Relaxed surfaces of GaNaCs2As2 (Ibam)

Miller indices refer to the conventional cell with roughly a = 6.9 Å, b = 15.6 Å, c = 6.6 Å. A slab's termination, or an adsorbate's site, needn't be the most stable one. Unless it was free, the lattice is the bulk crystal's, which may come from another functional.

A (010) slab (8 As, 8 Cs, 4 Ga and 4 Na atoms), relaxed in r2SCAN+rVV10:
24
Lattice="6.5388 0 0 0 6.7423 0 0 0 29.783" pbc="T T F"
Cs 3.269 1.597 7.919
Cs 0 5.145 7.919
As 0 1.999 9.418
As 3.269 4.744 9.418
Na 1.635 0 10.798
Na 4.904 0 10.798
Ga 1.635 3.371 10.799
Ga 4.904 3.371 10.799
As 3.269 2.006 12.186
As 0 4.737 12.186
Cs 0 1.544 13.655
Cs 3.269 5.199 13.655
Cs 3.269 1.827 16.128
Cs 0 4.915 16.128
As 0 1.366 17.597
As 3.269 5.377 17.597
Ga 1.635 0 18.984
Ga 4.904 0 18.984
Na 1.635 3.371 18.985
Na 4.904 3.371 18.985
As 3.269 1.373 20.365
As 0 5.37 20.365
Cs 0 1.774 21.864
Cs 3.269 4.969 21.864

A (010) slab (12 As, 12 Cs, 6 Ga and 6 Na atoms), relaxed in r2SCAN+rVV10 with the first 12 atoms held:
36
Lattice="6.5388 0 0 0 6.7423 0 0 0 37.6717" pbc="T T F"
Cs 3.269 1.834 16.079
Cs 0 4.908 16.079
As 0 1.365 17.471
As 3.269 5.377 17.471
Ga 1.635 0 18.836
Ga 4.904 0 18.836
Na 1.635 3.371 18.836
Na 4.904 3.371 18.836
As 3.269 1.365 20.2
As 0 5.377 20.2
Cs 0 1.834 21.593
Cs 3.269 4.908 21.593
Cs 3.269 1.597 7.83
Cs 0 5.146 7.83
As 0 1.998 9.326
As 3.269 4.745 9.326
Na 1.635 0 10.707
Na 4.904 0 10.707
Ga 1.635 3.371 10.705
Ga 4.904 3.371 10.705
As 3.269 2.006 12.091
As 0 4.736 12.091
Cs 0 1.546 13.557
Cs 3.269 5.197 13.557
Cs 3.269 1.546 24.115
Cs 0 5.197 24.115
As 0 2.006 25.58
As 3.269 4.736 25.58
Na 1.635 0 26.965
Na 4.904 0 26.965
Ga 1.635 3.371 26.967
Ga 4.904 3.371 26.967
As 3.269 1.998 28.346
As 0 4.745 28.346
Cs 0 1.597 29.842
Cs 3.269 5.146 29.842
